Relaxed crystal structures

NdAgAs2 (P4/nmm), relaxed in PBE:
{"group": "P4/nmm", "origin": 2, "cell": {"a": 4.066, "c": 10.603}, "sites": [["Nd", "2c", 0.25, 0.25, 0.2711], ["Ag", "2a", 0.75, 0.25, 0], ["As", "2b", 0.75, 0.25, 0.5], ["As", "2c", 0.25, 0.25, 0.8218]]}

NdCdAsO (P4/nmm), relaxed in PBE:
{"group": "P4/nmm", "origin": 2, "cell": {"a": 4.201, "c": 9.299}, "sites": [["Nd", "2c", 0.25, 0.25, 0.3793], ["Cd", "2a", 0.75, 0.25, 0], ["O", "2b", 0.75, 0.25, 0.5], ["As", "2c", 0.25, 0.25, 0.8034]]}

LaRuAsO (P4/nmm), relaxed in PBE:
{"group": "P4/nmm", "origin": 2, "cell": {"a": 4.142, "c": 8.589}, "sites": [["La", "2c", 0.25, 0.25, 0.3606], ["Ru", "2a", 0.75, 0.25, 0], ["O", "2b", 0.75, 0.25, 0.5], ["As", "2c", 0.25, 0.25, 0.8493]]}

LaRhAsO (P4/nmm), relaxed in PBE:
{"group": "P4/nmm", "origin": 2, "cell": {"a": 4.123, "c": 8.655}, "sites": [["La", "2c", 0.25, 0.25, 0.3605], ["Rh", "2a", 0.75, 0.25, 0], ["O", "2b", 0.75, 0.25, 0.5], ["As", "2c", 0.25, 0.25, 0.8437]]}

LaPdAsO (P4/nmm), relaxed in PBE:
{"group": "P4/nmm", "origin": 2, "cell": {"a": 4.266, "c": 8.33}, "sites": [["La", "2c", 0.25, 0.25, 0.3632], ["Pd", "2a", 0.75, 0.25, 0], ["O", "2b", 0.75, 0.25, 0.5], ["As", "2c", 0.25, 0.25, 0.8426]]}

LaPtAlO (P4/nmm), relaxed in PBE:
{"group": "P4/nmm", "origin": 2, "cell": {"a": 4.197, "c": 8.841}, "sites": [["La", "2c", 0.25, 0.25, 0.3678], ["Al", "2a", 0.75, 0.25, 0], ["O", "2b", 0.75, 0.25, 0.5], ["Pt", "2c", 0.25, 0.25, 0.8503]]}

BaRhAsF (P4/nmm), relaxed in PBE:
{"group": "P4/nmm", "origin": 2, "cell": {"a": 4.243, "c": 9.337}, "sites": [["Ba", "2c", 0.25, 0.25, 0.3309], ["Rh", "2a", 0.75, 0.25, 0], ["F", "2b", 0.75, 0.25, 0.5], ["As", "2c", 0.25, 0.25, 0.8631]]}

BaCuSF (P4/nmm), relaxed in PBE:
{"group": "P4/nmm", "origin": 2, "cell": {"a": 4.122, "c": 9.107}, "sites": [["Ba", "2c", 0.25, 0.25, 0.3208], ["Cu", "2a", 0.75, 0.25, 0], ["F", "2b", 0.75, 0.25, 0.5], ["S", "2c", 0.25, 0.25, 0.8561]]}

BaRhPF (P4/nmm), relaxed in PBE:
{"group": "P4/nmm", "origin": 2, "cell": {"a": 4.117, "c": 9.385}, "sites": [["Ba", "2c", 0.25, 0.25, 0.3262], ["Rh", "2a", 0.75, 0.25, 0], ["F", "2b", 0.75, 0.25, 0.5], ["P", "2c", 0.25, 0.25, 0.8733]]}

BaRhSF (P4/nmm), relaxed in PBE:
{"group": "P4/nmm", "origin": 2, "cell": {"a": 4.151, "c": 9.157}, "sites": [["Ba", "2c", 0.25, 0.25, 0.323], ["Rh", "2a", 0.75, 0.25, 0], ["F", "2b", 0.75, 0.25, 0.5], ["S", "2c", 0.25, 0.25, 0.8614]]}

BaRhSF (P4/nmm), no spin, relaxed in PBE:
{"group": "P4/nmm", "origin": 2, "cell": {"a": 4.313, "c": 8.704}, "sites": [["Ba", "2c", 0.25, 0.25, 0.3218], ["Rh", "2a", 0.75, 0.25, 0], ["F", "2b", 0.75, 0.25, 0.5], ["S", "2c", 0.25, 0.25, 0.8791]]}

BaRuPF (P4/nmm), relaxed in PBE:
{"group": "P4/nmm", "origin": 2, "cell": {"a": 4.107, "c": 9.396}, "sites": [["Ba", "2c", 0.25, 0.25, 0.3262], ["Ru", "2a", 0.75, 0.25, 0], ["F", "2b", 0.75, 0.25, 0.5], ["P", "2c", 0.25, 0.25, 0.8781]]}

BaRu2P2 (I4/mmm), relaxed in PBE:
{"group": "I4/mmm", "cell": {"a": 4.057, "c": 12.195}, "sites": [["Ba", "2a", 0, 0, 0], ["Ru", "4d", 0, 0.5, 0.25], ["P", "4e", 0, 0, 0.3436]]}

SrPdPF (P4/nmm), relaxed in PBE:
{"group": "P4/nmm", "origin": 2, "cell": {"a": 4.225, "c": 8.331}, "sites": [["Sr", "2c", 0.25, 0.25, 0.3359], ["Pd", "2a", 0.75, 0.25, 0], ["F", "2b", 0.75, 0.25, 0.5], ["P", "2c", 0.25, 0.25, 0.8581]]}
